Relaxed structures: InAs0.3125Sb0.6875/In0.4375Al0.5625Sb on In0.4375Al0.5625Sb(001)

Each layer is strained to the substrate's lattice, and an alloy is one quasirandom cell.

Bulk InAs0.3125Sb0.6875, strained in its (001) plane (5 As, 16 In and 11 Sb atoms), relaxed in r2SCAN+rVV10:
32
Lattice="8.9421 0 0 0 8.9421 0 0 0 12.9161" pbc="T T T"
In 0.001 4.482 0.829
In 4.358 0.001 0.925
In 4.469 4.469 0.855
In 0.108 8.93 0.902
Sb 2.22 4.484 2.504
Sb 6.722 4.491 2.505
As 2.218 8.919 2.512
Sb 6.719 8.925 2.5
In 2.148 2.142 4.04
In 6.81 2.245 4.148
In 2.228 6.788 4.119
In 6.71 6.699 4.223
As 4.436 6.698 5.643
As 0.044 2.241 5.657
Sb 4.444 2.239 5.65
As 0.032 6.705 5.65
In 0.009 8.94 7.1
In 0.095 4.479 7.162
In 4.369 4.563 7.238
In 4.469 8.843 7.178
As 2.214 4.49 8.785
Sb 6.72 4.488 8.801
Sb 2.219 8.931 8.805
Sb 6.729 8.928 8.798
In 2.236 2.338 10.354
In 2.221 6.61 10.377
In 6.703 2.225 10.47
In 6.716 6.72 10.496
Sb 0.037 2.227 12.104
Sb 4.43 2.228 12.108
Sb 0.039 6.717 12.108
Sb 4.43 6.714 12.112

A superlattice of the two layers (14 Al, 9 As, 34 In and 39 Sb atoms), relaxed in r2SCAN:
96
Lattice="8.9421 0 0 0 8.9421 0 0 0 38.3077" pbc="T T T"
In 8.93 4.519 0.72
In 4.482 4.487 0.822
In 0.069 8.892 0.856
In 4.389 8.921 0.947
Sb 2.198 4.487 2.43
Sb 6.743 4.514 2.467
As 2.197 8.909 2.465
Sb 6.734 8.903 2.524
In 2.138 2.146 3.994
In 6.823 2.261 4.118
In 2.219 6.776 4.087
In 6.716 6.684 4.238
As 0.049 2.244 5.642
Sb 4.441 2.243 5.616
As 4.424 6.693 5.636
As 0.042 6.7 5.655
In 0.013 0.001 7.1
In 0.095 4.475 7.167
In 4.367 4.556 7.237
In 4.462 8.849 7.169
As 2.213 4.488 8.793
Sb 6.719 4.487 8.814
Sb 2.218 8.934 8.818
Sb 6.727 8.929 8.804
In 2.228 2.345 10.374
In 2.216 6.606 10.394
In 6.709 2.224 10.494
In 6.723 6.722 10.518
Sb 0.042 2.235 12.15
Sb 4.425 2.234 12.124
Sb 4.427 6.709 12.13
Sb 0.043 6.708 12.153
In 4.341 0.004 13.849
In 0 4.482 13.823
In 4.468 4.467 13.803
In 0.124 8.93 13.866
Sb 6.699 8.936 15.414
Sb 2.242 4.481 15.496
Sb 6.698 4.481 15.489
As 2.238 8.923 15.488
In 2.189 2.137 17.048
In 6.767 2.211 17.118
In 2.267 6.794 17.115
In 6.672 6.737 17.155
As 0 6.735 18.55
As 0.022 2.209 18.591
Sb 4.458 2.208 18.746
As 4.471 6.742 18.711
In 0.005 4.491 20.01
Al 4.468 4.603 20.055
Al 4.484 8.817 20.136
In 8.925 8.923 20.067
Sb 6.622 4.493 21.645
Sb 2.32 4.571 21.619
Sb 2.302 8.843 21.67
Sb 6.636 8.923 21.729
In 2.283 2.253 23.223
Al 6.66 2.262 23.177
Al 2.257 6.688 23.233
Al 6.69 6.682 23.211
Sb 8.838 2.325 24.74
Sb 8.938 6.619 24.688
Sb 4.48 6.699 24.763
Sb 4.581 2.239 24.861
Al 4.5 4.498 26.315
Al 8.908 4.492 26.317
Al 4.506 8.912 26.309
In 8.908 8.924 26.321
Sb 2.336 0.005 27.85
Sb 2.245 4.469 27.766
Sb 6.691 4.562 27.867
Sb 6.604 8.851 27.951
In 2.298 2.264 29.516
In 6.657 2.258 29.511
In 2.291 6.681 29.51
Al 6.659 6.683 29.505
Sb 8.848 6.696 31.012
Sb 0.002 2.243 31.118
Sb 4.576 6.679 31.197
Sb 4.482 2.257 31.301
Al 4.506 8.912 32.727
In 8.909 8.905 32.734
Al 4.515 4.498 32.786
In 8.896 4.505 32.765
Sb 2.317 4.572 34.301
Sb 2.327 8.842 34.268
Sb 6.614 0 34.383
Sb 6.621 4.469 34.456
In 2.264 2.227 35.865
Al 6.674 2.202 35.937
Al 2.28 6.718 35.881
Al 6.665 6.738 35.923
Sb 0.019 6.747 37.328
Sb 4.531 2.198 37.527
Sb 8.878 2.197 37.452
Sb 4.454 6.74 37.456
